Relaxed point defects in AgInBa2Te4 (I-42m)

Each is one defect in a periodic cell, named by the atoms that it adds and removes. Nearby atoms may have rearranged, and its site needn't be the most stable one. Unless it was free, the lattice is the bulk crystal's, which may come from another functional.

One interstitial H atom (Ag6Ba12HIn6Te24, charge +1), relaxed in r2SCAN:
49
Lattice="8.309 -8.309 0 4.1545 -4.1545 11.7377 -4.1545 -12.4635 3.9126" pbc="T T T"
Te 6.819 -9.781 2.037
Te 1.505 -6.735 2.069
Ba 4.16 -16.513 3.937
Ag -4.028 -12.543 3.911
Ba 0.105 -12.369 3.9
Ba 4.142 -8.326 3.935
In -0.009 -8.237 3.938
Ag 4.142 -12.443 3.958
Ba 8.222 -12.443 3.956
H -2.502 -14.078 4.814
Te 1.436 -18.005 5.757
Te -1.496 -15.088 5.769
Te 6.817 -15.069 5.843
Te 1.491 -9.748 5.807
Te 5.672 -19.241 5.925
Te 2.614 -13.924 5.996
Te 5.647 -10.916 5.975
Te 2.615 -5.616 6.018
In 4.148 -20.708 7.821
Ba 4.235 -16.565 7.839
Ba 4.122 -8.263 7.824
Ag 8.317 -16.581 7.878
In 4.147 -12.418 7.852
Ba 8.329 -12.383 7.856
Ba 0.009 -12.308 7.875
Ag 0.574 -17.166 8.26
Te 5.65 -22.233 9.669
Te 2.632 -19.2 9.673
Te 5.674 -13.894 9.717
Te 2.657 -10.932 9.748
Te 6.774 -9.791 9.839
Te 6.788 -18.081 9.909
Te 9.81 -15.061 9.882
Te 1.505 -15.04 9.905
Ag 4.215 -20.793 11.728
Ba 4.142 -16.52 11.738
Ba 8.281 -12.423 11.732
Ba 4.096 -8.363 11.733
Ba 8.292 -20.758 11.759
In -0.008 -16.556 11.788
In 8.312 -16.563 11.751
Ag 4.182 -12.442 11.791
Te 1.534 -18.103 13.593
Te 9.779 -18.082 13.634
Te 6.823 -15.066 13.641
Te 6.815 -23.391 13.694
Te 5.678 -19.192 13.728
Te 2.647 -13.917 13.821
In 4.177 -20.737 15.513

One interstitial H atom (Ag6Ba12HIn6Te24, charge -1), loosely relaxed in r2SCAN:
49
Lattice="8.309 -8.309 0 4.1545 -4.1545 11.7377 -4.1545 -12.4635 3.9126" pbc="T T T"
Te 5.667 -5.673 1.846
Te 2.659 -2.671 1.882
Te 2.675 -10.942 1.96
Te 1.508 -6.815 2.02
Te 6.874 -9.757 2.118
Ba 4.149 -16.569 3.896
Ba 0.027 -12.499 3.887
In -0.006 -8.318 3.904
Ba 4.187 -8.287 3.931
Ag 4.157 -4.22 3.893
Ba 0.02 -4.145 3.931
Ag 4.13 -12.543 3.983
Te 5.648 -19.289 5.491
Te 6.821 -15.144 5.818
Te 1.487 -9.814 5.791
Te 9.814 -9.904 5.868
Te 6.73 -6.828 5.889
Te 2.629 -5.692 5.949
Te 2.595 -14.026 6.017
Te 5.641 -10.989 5.962
Ba 4.305 -16.885 7.801
In 4.115 -12.502 7.827
Ba 8.297 -12.479 7.835
Ba -0.245 -12.299 7.805
Ag 8.304 -8.378 7.812
Ba 4.133 -8.348 7.832
In 4.298 -20.635 7.904
Ag 0.014 -8.344 7.871
H 5.572 -19.378 8.487
Te 5.661 -5.689 9.64
Te 5.657 -14.012 9.658
Te 2.626 -10.979 9.691
Te 10.954 -10.984 9.666
Te 1.507 -15.133 9.781
Te 9.822 -15.118 9.868
Te 6.787 -9.841 9.897
Te 6.831 -18.104 9.999
Ag 4.095 -4.266 11.602
In 0.015 -16.614 11.685
Ba 4.125 -16.56 11.724
Ba 0.051 -12.527 11.721
Ag 4.164 -12.503 11.697
In 8.342 -16.589 11.839
Ba 8.34 -12.497 11.756
Ba 4.149 -8.271 11.756
Te 5.651 -19.295 13.725
Te 9.857 -18.116 13.663
Te 2.685 -13.945 13.7
In 4.162 -20.773 15.642

One interstitial H atom (Ag6Ba12HIn6Te24, atomic moments summing to 0.6 μB), loosely relaxed in r2SCAN:
49
Lattice="8.309 -8.309 0 4.1545 -4.1545 11.7377 -4.1545 -12.4635 3.9126" pbc="T T T"
Te 6.815 -9.784 2.03
Te 1.501 -6.733 2.063
Ba 4.095 -16.501 3.933
Ba 0.1 -12.44 3.911
Ag 4.144 -12.449 3.918
Ba 4.175 -8.308 3.912
In -0.02 -8.25 3.926
Ba 8.24 -12.424 3.952
H -2.487 -14.074 4.984
Te 6.81 -15.059 5.814
Te 1.5 -9.749 5.782
Te 5.676 -19.24 5.908
Te 1.525 -18.091 5.935
Te -1.471 -15.09 5.861
Te 5.615 -10.935 5.9
Te 2.611 -13.928 5.999
Te 2.611 -5.62 6.051
In 4.145 -20.701 7.808
Ba 4.233 -16.604 7.825
Ag 8.321 -16.573 7.838
In 4.157 -12.4 7.845
Ba 8.268 -12.373 7.824
Ba 4.101 -8.298 7.829
Ba -0.005 -12.32 7.852
Ag 0.64 -17.221 8.382
Te 5.63 -22.217 9.696
Te 2.664 -19.235 9.745
Te 5.652 -13.913 9.711
Te 2.644 -10.937 9.744
Te 6.684 -9.837 9.699
Te 6.815 -18.048 9.844
Te 1.514 -15.031 9.944
Te 9.812 -15.045 9.877
In 8.305 -16.556 11.746
Ba 4.17 -16.504 11.729
Ba 4.15 -8.329 11.721
Ag 4.204 -20.815 11.782
Ba 8.285 -20.709 11.751
In -0.028 -16.532 11.811
Ag 4.161 -12.46 11.786
Ba 8.281 -12.359 11.754
Te 5.727 -19.11 13.577
Te 1.522 -18.087 13.602
Te 9.804 -18.071 13.609
Te 6.813 -15.05 13.627
Te 6.781 -23.355 13.713
Te 2.624 -13.925 13.82
In 4.249 -20.804 15.458
Ag 0.074 -16.665 15.642
